Relaxed surfaces of Ti6SiN4 (Cmcm)

Miller indices refer to the conventional cell with roughly a = 3.1 Å, b = 10.2 Å, c = 15.8 Å. A slab's termination, or an adsorbate's site, needn't be the most stable one. Unless it was free, the lattice is the bulk crystal's, which may come from another functional.

A (130) slab (40 N, 10 Si and 60 Ti atoms), relaxed in r2SCAN:
110
Lattice="6.8375 0 0 0 15.7204 0 0 0 26.0595" pbc="T T F"
Si 1.192 11.79 7.13
Ti 3.628 11.79 7.625
Ti 6.04 10.218 7.749
Ti 6.04 13.363 7.749
N 4.056 9.789 7.892
N 4.056 13.791 7.892
N 6.798 8.5 8.312
Ti 2.056 9.185 8.273
Ti 2.056 14.396 8.273
N 6.798 15.08 8.312
N 2.658 0.576 8.707
N 2.658 7.284 8.707
Ti 4.744 7.909 8.672
Ti 4.744 15.672 8.672
Ti 0.545 1.158 9.012
N 5.397 1.929 9.002
N 5.397 5.931 9.002
Ti 0.545 6.702 9.012
Si 1.473 3.93 9.211
Ti 3.418 2.306 9.31
Ti 5.831 3.93 9.344
Ti 3.418 5.554 9.31
Si 5.98 11.79 9.667
Ti 1.606 11.79 9.765
Ti 4.004 10.253 9.995
Ti 4.004 13.328 9.995
N 1.999 9.772 10.2
N 1.999 13.809 10.2
Ti 6.772 9.245 10.424
Ti 6.772 14.335 10.424
N 4.733 8.466 10.615
N 4.733 15.115 10.615
Ti 2.65 7.868 10.812
Ti 2.65 15.713 10.812
N 0.586 0.591 10.947
N 0.586 7.269 10.947
Ti 5.372 1.313 11.167
Ti 5.372 6.548 11.167
N 3.324 1.912 11.312
N 3.324 5.948 11.312
Ti 1.325 2.421 11.564
Ti 1.325 5.439 11.564
Ti 3.736 3.93 11.657
Si 6.184 3.93 11.817
Si 3.909 11.79 11.972
Ti 6.363 11.79 12.098
Ti 1.923 10.246 12.213
Ti 1.923 13.334 12.213
N 6.76 9.778 12.486
N 6.76 13.802 12.486
Ti 4.71 9.171 12.681
Ti 4.71 14.41 12.681
N 2.659 8.468 12.859
N 2.659 15.112 12.859
Ti 0.587 0 13.03
Ti 0.587 7.86 13.03
N 5.353 0.608 13.201
N 5.353 7.252 13.201
Ti 3.301 1.311 13.378
Ti 3.301 6.55 13.378
N 1.252 1.918 13.573
N 1.252 5.942 13.573
Ti 6.088 2.386 13.847
Ti 6.088 5.474 13.847
Ti 1.648 3.93 13.962
Si 4.103 3.93 14.087
Si 1.828 11.79 14.243
Ti 4.275 11.79 14.402
Ti 6.687 10.282 14.495
Ti 6.687 13.299 14.495
N 4.688 9.772 14.747
N 4.688 13.809 14.747
Ti 2.639 9.173 14.892
Ti 2.639 14.408 14.892
N 0.589 8.451 15.112
N 0.589 15.13 15.112
Ti 5.361 0.008 15.248
Ti 5.361 7.852 15.248
N 3.279 0.606 15.444
N 3.279 7.254 15.444
Ti 1.24 1.385 15.635
Ti 1.24 6.475 15.635
N 6.013 1.912 15.859
N 6.013 5.948 15.859
Ti 4.008 2.392 16.065
Ti 4.008 5.468 16.065
Ti 6.406 3.93 16.295
Si 2.031 3.93 16.392
Ti 4.593 10.167 16.749
Ti 2.181 11.79 16.716
Ti 4.593 13.414 16.749
Si 6.539 11.79 16.849
Ti 0.629 9.018 17.048
Ti 0.629 14.562 17.048
N 2.615 9.79 17.058
N 2.615 13.791 17.058
Ti 3.268 0.048 17.388
Ti 3.268 7.812 17.388
N 5.354 8.436 17.353
N 5.354 15.145 17.353
N 1.214 0.64 17.747
N 1.214 7.22 17.747
Ti 5.956 1.325 17.787
Ti 5.956 6.535 17.787
N 3.955 1.929 18.168
N 3.955 5.931 18.168
Ti 1.972 2.358 18.311
Ti 1.972 5.502 18.311
Ti 4.384 3.93 18.435
Si 6.82 3.93 18.93

A (130) slab (40 N, 10 Si and 60 Ti atoms), relaxed in r2SCAN with the first 40 atoms held:
110
Lattice="6.8375 0 0 0 15.7204 0 0 0 25.8823" pbc="T T F"
N 0.601 0.604 10.951
N 0.601 7.256 10.951
Ti 5.369 1.286 11.144
Ti 5.369 6.574 11.144
N 3.333 1.905 11.367
N 3.333 5.955 11.367
Ti 1.329 2.357 11.619
Ti 1.329 5.504 11.619
Ti 3.718 3.93 11.72
Si 6.19 3.93 11.897
Si 3.905 11.79 11.891
Ti 6.377 11.79 12.069
Ti 1.929 10.217 12.17
Ti 1.929 13.364 12.17
N 6.762 9.765 12.422
N 6.762 13.815 12.422
Ti 4.726 9.146 12.645
Ti 4.726 14.435 12.645
N 2.657 8.465 12.837
N 2.657 15.116 12.837
Ti 0.587 0 13.03
Ti 0.587 7.86 13.03
N 5.355 0.604 13.222
N 5.355 7.256 13.222
Ti 3.286 1.286 13.415
Ti 3.286 6.574 13.415
N 1.25 1.905 13.638
N 1.25 5.955 13.638
Ti 6.083 2.357 13.89
Ti 6.083 5.504 13.89
Ti 1.635 3.93 13.991
Si 4.107 3.93 14.168
Si 1.821 11.79 14.162
Ti 4.294 11.79 14.339
Ti 6.683 10.217 14.441
Ti 6.683 13.364 14.441
N 4.678 9.765 14.692
N 4.678 13.815 14.692
Ti 2.642 9.146 14.915
Ti 2.642 14.435 14.915
Si 1.207 11.79 7.107
Si 2.747 3.93 7.45
Ti 3.65 11.79 7.591
Ti 6.059 10.205 7.712
Ti 6.059 13.375 7.712
N 4.073 9.787 7.853
N 4.073 13.794 7.853
Ti 2.073 9.179 8.246
Ti 2.073 14.402 8.246
N 6.817 8.487 8.283
N 6.817 15.093 8.283
Ti 4.762 7.906 8.643
Ti 4.762 15.674 8.643
N 2.686 0.539 8.723
N 2.686 7.321 8.723
Ti 0.57 1.173 9.001
N 5.408 1.91 9.047
N 5.408 5.95 9.047
Ti 0.57 6.688 9.001
Ti 3.417 2.31 9.277
Ti 3.417 5.55 9.277
Si 1.408 3.93 9.42
Ti 5.778 3.93 9.379
Si 6.002 11.79 9.624
Ti 1.634 11.79 9.748
Ti 4.026 10.246 9.952
Ti 4.026 13.335 9.952
N 2.016 9.766 10.162
N 2.016 13.814 10.162
Ti 6.791 9.226 10.391
Ti 6.791 14.354 10.391
N 4.739 8.463 10.591
N 4.739 15.117 10.591
Ti 2.668 -0.001 10.797
Ti 2.668 7.862 10.797
N 0.589 8.455 15.109
N 0.589 15.126 15.109
Ti 5.346 7.868 15.253
Ti 5.346 15.713 15.253
N 3.276 0.599 15.456
N 3.276 7.261 15.456
Ti 1.235 1.335 15.677
Ti 1.235 6.526 15.677
N 6.022 1.898 15.894
N 6.022 5.962 15.894
Ti 4.011 2.363 16.114
Ti 4.011 5.497 16.114
Ti 6.404 3.93 16.424
Si 2.045 3.93 16.481
Ti 2.171 11.79 16.649
Ti 4.577 10.201 16.696
Ti 4.577 13.38 16.696
Si 6.541 11.79 16.795
N 2.607 9.816 17.036
N 2.607 13.765 17.036
Ti 0.625 9.061 17.051
Ti 0.625 14.52 17.051
N 5.346 8.488 17.345
N 5.346 15.093 17.345
Ti 3.246 0.013 17.409
Ti 3.246 7.847 17.409
N 1.194 0.609 17.803
Ti 5.948 1.205 17.766
Ti 5.948 6.655 17.766
N 1.194 7.251 17.803
N 3.978 1.88 18.213
N 3.978 5.98 18.213
Ti 2.026 2.321 18.35
Ti 2.026 5.539 18.35
Ti 4.4 3.93 18.377
